Relaxed point defects in ZrNiSi (Pnma)

Each is one defect in a periodic cell, named by the atoms that it adds and removes. Nearby atoms may have rearranged, and its site needn't be the most stable one. Unless it was free, the lattice is the bulk crystal's, which may come from another functional.

One interstitial He atom (HeNi8Si8Zr8), relaxed in r2SCAN with the lattice free:
25
Lattice="13.0421 0 0.0485 19.5631 3.8506 0.0728 19.5903 0 7.2789" pbc="T T T"
Ni 14.116 0.941 0.54
Ni 7.595 0.985 0.516
Si 11.628 0.961 0.807
Si 18.149 0.964 0.831
Zr 22.777 2.888 1.459
Zr 29.263 2.888 1.53
Zr 26.032 2.888 2.306
Zr 32.555 2.888 2.353
Si 14.851 0.948 2.886
Si 21.372 0.978 2.91
Ni 17.241 0.955 3.2
Ni 23.762 0.97 3.225
Ni 28.42 2.888 4.157
Ni 34.954 2.888 4.229
Si 30.82 2.888 4.461
Si 37.347 2.888 4.488
Zr 19.646 0.954 5.043
Zr 26.167 0.971 5.067
Zr 22.902 0.903 5.885
Zr 29.423 1.022 5.91
Si 33.81 2.888 6.603
Si 40.635 2.888 6.577
He 36.159 2.888 6.825
Ni 44.531 2.888 6.837
Ni 38.379 2.888 6.913
